Relaxed crystal structures

PdSiO2 (P63/mmc), relaxed in r2SCAN:
{"group": "P6_3/mmc", "cell": {"a": 2.653, "c": 17.585}, "sites": [["Pd", "2c", "1/3", "2/3", 0.25], ["Si", "2a", 0, 0, 0], ["O", "4f", "1/3", "2/3", 0.0516]]}

MgZnO2 (P63/mmc), relaxed in r2SCAN:
{"group": "P6_3/mmc", "cell": {"a": 3.152, "c": 11.197}, "sites": [["Zn", "2c", "1/3", "2/3", 0.25], ["Mg", "2a", 0, 0, 0], ["O", "4f", "1/3", "2/3", 0.0943]]}
